Relaxed structures: Fm-3m Au(111) on Pm-3m Sr3BiN(110)

10 cells of Au(111) on 2 of Sr3BiN(110), with [1-21] along [001]; the film is strained by +3.4% and +1.4% in the plane and −3.2% along its normal. The learned potential PET-MAD placed the film on the substrate, for up to three pairs of terminations. DFT then relaxed up to 6 Å on each side of the interface, with the rest of the substrate held and the rest of the film rigid, and the same atoms of each slab alone.

The strained slab of Fm-3m Au(111) alone (Au50), relaxed in r2SCAN+rVV10:
50
Lattice="5.2091 0 0 0 14.7337 0 0 0 22.4" pbc="T T F"
Au 3.58 0.416 6.618
Au 0.974 1.888 6.618
Au 3.575 3.362 6.619
Au 0.973 4.835 6.619
Au 3.58 6.309 6.618
Au 0.972 7.783 6.617
Au 3.576 9.257 6.618
Au 0.973 10.728 6.618
Au 3.576 12.202 6.617
Au 0.973 13.675 6.618
Au 0.095 0.412 8.923
Au 2.698 1.886 8.923
Au 0.093 3.36 8.922
Au 2.699 4.834 8.923
Au 0.095 6.307 8.923
Au 2.698 7.78 8.922
Au 0.092 9.253 8.922
Au 2.698 10.727 8.923
Au 0.093 12.199 8.922
Au 2.699 13.673 8.922
Au 1.817 0.412 11.2
Au 4.422 1.885 11.2
Au 1.817 3.358 11.2
Au 4.422 4.832 11.2
Au 1.817 6.305 11.2
Au 4.422 7.778 11.2
Au 1.817 9.252 11.2
Au 4.422 10.725 11.2
Au 1.817 12.198 11.2
Au 4.422 13.672 11.2
Au 3.547 0.408 13.489
Au 0.943 1.881 13.489
Au 3.547 3.355 13.489
Au 0.943 4.828 13.489
Au 3.547 6.301 13.489
Au 0.943 7.775 13.489
Au 3.547 9.248 13.489
Au 0.943 10.722 13.489
Au 3.547 12.195 13.489
Au 0.943 13.668 13.489
Au 0.068 0.408 15.828
Au 2.672 1.882 15.828
Au 0.068 3.355 15.828
Au 2.672 4.829 15.828
Au 0.068 6.302 15.828
Au 2.672 7.775 15.828
Au 0.068 9.249 15.828
Au 2.672 10.722 15.828
Au 0.068 12.196 15.828
Au 2.672 13.669 15.828
